Relaxed structures: P-62m TaN(10-10) on R3m BaTiO3(11-20)

6 cells of TaN(10-10) on 4 of BaTiO3(11-20), with [0001] along [1-102]; the film is strained by +2.8% and −2.5% in the plane and −0.4% along its normal. The learned potential PET-MAD placed the film on the substrate, for up to three pairs of terminations. DFT then relaxed up to 6 Å on each side of the interface, with the rest of the substrate held and the rest of the film rigid, and the same atoms of each slab alone.

The interface (28 Ba, 54 N, 84 O, 54 Ta and 28 Ti atoms), relaxed in r2SCAN+rVV10:
248
Lattice="0.0153 5.6645 0 -16.0062 0 0 0 0 48" pbc="T T F"
O -14.031 4.232 7.402
O -10.03 4.232 7.402
O -6.028 4.232 7.402
O -2.026 4.232 7.402
Ba -12.009 5.642 8.434
Ba -8.007 5.642 8.434
Ba -4.006 5.642 8.434
Ba -0.004 5.642 8.434
O -12.046 2.667 8.578
O -8.044 2.667 8.578
O -4.043 2.667 8.578
O -0.041 2.667 8.578
Ti -14.002 3.031 8.657
Ti -10 3.031 8.657
Ti -5.999 3.031 8.657
Ti -1.997 3.031 8.657
O -14.049 1.244 9.918
O -10.047 1.244 9.918
O -6.046 1.244 9.918
O -2.044 1.244 9.918
O -14.036 4.158 10.069
O -10.034 4.158 10.069
O -6.033 4.158 10.069
O -2.031 4.158 10.069
Ti -13.948 0.079 11.376
Ti -9.947 0.079 11.376
Ti -5.945 0.079 11.376
Ti -1.943 0.079 11.376
Ba -12 2.823 11.432
Ba -7.999 2.823 11.432
Ba -3.997 2.823 11.432
Ba 0.005 2.823 11.432
O -12.066 5.612 11.38
O -8.064 5.612 11.38
O -4.062 5.612 11.38
O -0.061 5.612 11.38
O -14.045 1.338 12.797
O -10.043 1.338 12.797
O -6.042 1.338 12.797
O -2.04 1.338 12.797
O -14.037 4.17 12.832
O -10.036 4.17 12.832
O -6.034 4.17 12.832
O -2.033 4.17 12.832
O -12.065 2.771 14.228
O -8.064 2.771 14.228
O -4.062 2.771 14.228
O -0.06 2.771 14.228
Ti -13.959 2.886 14.228
Ti -9.958 2.886 14.228
Ti -5.956 2.886 14.228
Ti -1.955 2.886 14.228
Ba -11.992 5.661 14.228
Ba -7.99 5.661 14.228
Ba -3.989 5.661 14.228
Ba 0.013 5.661 14.228
O -14.037 4.17 15.624
O -10.036 4.17 15.624
O -6.034 4.17 15.624
O -2.033 4.17 15.624
O -14.045 1.338 15.659
O -10.043 1.338 15.659
O -6.042 1.338 15.659
O -2.04 1.338 15.659
Ti -13.967 0.054 17.055
Ti -9.966 0.054 17.055
Ti -5.964 0.054 17.055
Ti -1.962 0.054 17.055
Ba -12 2.829 17.055
Ba -7.998 2.829 17.055
Ba -3.997 2.829 17.055
Ba 0.005 2.829 17.055
O -12.057 5.604 17.055
O -8.056 5.604 17.055
O -4.054 5.604 17.055
O -0.053 5.604 17.055
O -14.045 1.338 18.451
O -10.043 1.338 18.451
O -6.042 1.338 18.451
O -2.04 1.338 18.451
O -14.037 4.17 18.486
O -10.036 4.17 18.486
O -6.034 4.17 18.486
O -2.033 4.17 18.486
O -12.065 2.771 19.882
O -8.064 2.771 19.882
O -4.062 2.771 19.882
O -0.06 2.771 19.882
Ti -13.959 2.886 19.882
Ti -9.958 2.886 19.882
Ti -5.956 2.886 19.882
Ti -1.955 2.886 19.882
Ba -11.992 5.661 19.882
Ba -7.99 5.661 19.882
Ba -3.989 5.661 19.882
Ba 0.013 5.661 19.882
O -14.04 1.369 21.31
O -2.077 1.371 21.346
O -14.019 4.212 21.252
O -9.984 4.209 21.334
O -2.054 4.199 21.326
O -10.009 1.366 21.393
O -6.039 1.381 21.423
O -6.03 4.223 21.353
Ti -13.914 0.009 22.619
Ti -2.021 0.026 22.638
Ba -0.022 2.804 22.559
Ba -11.941 2.805 22.657
Ba -4.022 2.804 22.736
O -12.036 5.625 22.679
Ti -6.011 5.63 22.701
O -0.107 5.627 22.687
Ba -7.998 2.806 22.784
O -8.018 5.633 22.829
O -4.045 5.601 22.768
Ti -9.955 5.656 22.751
O -14.051 4.144 23.95
O -14.006 1.181 24.134
O -2.143 1.288 24.228
O -10.117 4.292 24.202
O -10.049 1.401 24.281
O -2.006 4.172 24.291
O -6.007 4.298 24.281
O -6.012 1.457 24.39
O -0.047 2.455 25.056
Ti -13.985 2.811 25.174
Ti -1.814 2.766 25.442
Ti -10.037 2.868 25.439
Ba -0.005 5.524 25.359
O -12.15 2.748 25.454
Ba -3.939 5.643 25.524
Ti -5.869 2.894 25.553
O -4.005 2.832 25.676
O -8.174 2.892 25.65
Ba -12.266 5.618 25.855
Ba -7.926 5.663 25.865
O -14.598 3.728 26.567
O -10.479 4.402 27.08
O -1.097 3.208 27.2
O -5.724 4.424 27.182
N -3.408 1.591 28.293
N -13.965 1.793 28.336
Ta -15.488 3.262 28.294
N -3.361 4.562 28.309
N -8.536 1.605 28.367
Ta -4.765 3.088 28.441
N -8.441 4.523 28.423
Ta -9.904 3.081 28.515
N -13.833 4.769 28.495
Ta -9.987 0.248 28.561
Ta -4.901 0.25 28.551
Ta -15.307 0.386 28.733
N -10.829 1.712 29.92
Ta -2.331 1.688 29.949
N -0.276 1.8 29.937
N -0.224 4.552 29.934
N -5.549 1.718 29.957
Ta -12.905 1.784 29.98
N -10.801 4.519 29.956
N -5.537 4.491 29.99
Ta -2.306 4.564 29.952
Ta -7.581 1.67 30.065
Ta -7.564 4.533 30.11
Ta -12.858 4.562 30.091
Ta -15.691 0.326 31.488
Ta -10.32 0.292 31.488
Ta -4.977 0.285 31.495
Ta -10.307 3.115 31.488
Ta -4.973 3.115 31.488
Ta -15.679 3.155 31.466
N -14.036 1.733 31.719
N -3.353 1.709 31.729
N -3.345 4.546 31.73
N -8.698 1.705 31.786
N -8.705 4.539 31.81
N -14.044 4.57 31.767
N -11.378 1.713 32.72
N -6.029 1.707 32.729
N -0.707 1.733 32.725
N -11.375 4.542 32.721
N -6.027 4.538 32.73
N -0.7 4.554 32.725
Ta -12.999 0.311 32.973
Ta -7.649 0.298 32.995
Ta -2.318 0.305 32.97
Ta -12.991 3.136 32.974
Ta -7.644 3.127 32.996
Ta -2.316 3.137 32.971
Ta -15.643 1.709 34.476
N -13.586 1.724 34.478
Ta -10.308 1.709 34.476
N -8.25 1.724 34.478
Ta -4.972 1.709 34.476
N -2.915 1.724 34.478
Ta -15.636 4.541 34.476
Ta -10.3 4.541 34.476
Ta -4.965 4.541 34.476
N -13.578 4.556 34.478
N -8.243 4.556 34.478
N -2.907 4.556 34.478
Ta -12.994 0.304 35.985
Ta -7.659 0.304 35.985
Ta -2.323 0.304 35.985
Ta -12.987 3.136 35.985
Ta -7.651 3.136 35.985
Ta -2.316 3.136 35.985
N -11.371 1.716 36.212
N -6.036 1.716 36.212
N -0.701 1.716 36.212
N -11.364 4.548 36.212
N -6.029 4.548 36.212
N -0.693 4.548 36.212
N -14.027 1.717 37.241
N -8.692 1.717 37.241
N -3.357 1.717 37.241
N -14.02 4.549 37.241
N -8.684 4.549 37.241
N -3.349 4.549 37.241
Ta -15.655 0.301 37.441
Ta -10.32 0.301 37.441
Ta -4.985 0.301 37.441
Ta -15.648 3.134 37.441
Ta -10.312 3.134 37.441
Ta -4.977 3.134 37.441
Ta -12.942 1.716 39.002
N -10.889 1.718 38.963
Ta -7.607 1.716 39.002
N -5.554 1.718 38.963
Ta -2.271 1.716 39.002
N -0.219 1.718 38.963
Ta -12.935 4.548 39.002
N -10.882 4.55 38.963
Ta -7.599 4.548 39.002
N -5.546 4.55 38.963
Ta -2.264 4.548 39.002
N -0.211 4.55 38.963
Ta -15.396 0.303 40.311
Ta -10.061 0.303 40.311
Ta -4.726 0.303 40.311
Ta -15.389 3.135 40.311
Ta -10.053 3.135 40.311
Ta -4.718 3.135 40.311
N -14.027 1.714 40.643
N -8.692 1.714 40.643
N -3.356 1.714 40.643
N -14.02 4.547 40.643
N -8.684 4.547 40.643
N -3.349 4.547 40.643

The strained slab of P-62m TaN(10-10) alone (54 N and 54 Ta atoms), relaxed in r2SCAN+rVV10:
108
Lattice="0.0153 5.6645 0 -16.0062 0 0 0 0 25.6" pbc="T T F"
N -14.248 1.755 6.571
N -8.912 1.755 6.571
N -3.577 1.754 6.572
N -14.24 4.587 6.571
N -8.905 4.587 6.571
N -3.569 4.587 6.572
Ta -15.527 0.342 6.981
Ta -10.192 0.342 6.981
Ta -4.857 0.342 6.981
Ta -15.52 3.174 6.981
Ta -10.185 3.174 6.981
Ta -4.849 3.174 6.981
Ta -13.04 1.758 8.231
Ta -7.704 1.757 8.231
Ta -2.369 1.757 8.231
Ta -13.032 4.59 8.231
Ta -7.697 4.59 8.231
Ta -2.361 4.59 8.231
N -10.997 1.758 8.374
N -5.661 1.758 8.374
N -0.326 1.758 8.374
N -10.989 4.59 8.374
N -5.654 4.59 8.374
N -0.318 4.59 8.374
Ta -15.729 0.341 9.846
Ta -10.394 0.341 9.846
Ta -5.058 0.341 9.846
Ta -15.721 3.173 9.846
Ta -10.386 3.173 9.846
Ta -5.051 3.173 9.846
N -14.074 1.758 10.031
N -8.738 1.758 10.031
N -3.403 1.758 10.031
N -14.066 4.59 10.031
N -8.731 4.59 10.031
N -3.395 4.59 10.031
N -11.444 1.756 11.068
N -6.109 1.756 11.068
N -0.774 1.756 11.068
N -11.437 4.588 11.068
N -6.101 4.588 11.068
N -0.766 4.588 11.068
Ta -13.057 0.343 11.29
Ta -7.721 0.343 11.29
Ta -2.386 0.343 11.29
Ta -13.049 3.176 11.29
Ta -7.713 3.176 11.29
Ta -2.378 3.176 11.29
Ta -15.702 1.75 12.797
Ta -10.367 1.75 12.797
Ta -5.032 1.75 12.797
N -13.645 1.765 12.799
N -8.309 1.765 12.799
N -2.974 1.765 12.799
Ta -15.695 4.582 12.797
N -13.637 4.597 12.799
Ta -10.359 4.582 12.797
N -8.302 4.597 12.799
Ta -5.024 4.582 12.797
N -2.966 4.597 12.799
Ta -13.053 0.344 14.306
Ta -7.718 0.344 14.306
Ta -2.383 0.344 14.306
Ta -13.046 3.177 14.306
Ta -7.71 3.177 14.306
Ta -2.375 3.177 14.306
N -11.431 1.756 14.533
N -6.095 1.756 14.533
N -0.76 1.756 14.533
N -11.423 4.588 14.533
N -6.088 4.588 14.533
N -0.752 4.588 14.533
N -14.087 1.757 15.562
N -8.751 1.757 15.562
N -3.416 1.757 15.562
N -14.079 4.589 15.562
N -8.743 4.589 15.562
N -3.408 4.589 15.562
Ta -15.715 0.342 15.762
Ta -10.379 0.342 15.762
Ta -5.044 0.342 15.762
Ta -15.707 3.174 15.762
Ta -10.372 3.174 15.762
Ta -5.036 3.174 15.762
Ta -13.001 1.757 17.324
N -10.949 1.758 17.285
Ta -7.666 1.757 17.324
N -5.613 1.758 17.285
Ta -2.331 1.757 17.324
N -0.278 1.758 17.285
Ta -12.994 4.589 17.324
N -10.941 4.59 17.285
Ta -7.658 4.589 17.324
N -5.606 4.59 17.285
Ta -2.323 4.589 17.324
N -0.27 4.59 17.285
Ta -15.456 0.343 18.633
Ta -10.12 0.343 18.633
Ta -4.785 0.343 18.633
Ta -15.448 3.175 18.633
Ta -10.113 3.175 18.633
Ta -4.777 3.175 18.633
N -14.086 1.755 18.964
N -8.751 1.755 18.964
N -3.416 1.755 18.964
N -14.079 4.587 18.964
N -8.743 4.587 18.964
N -3.408 4.587 18.964
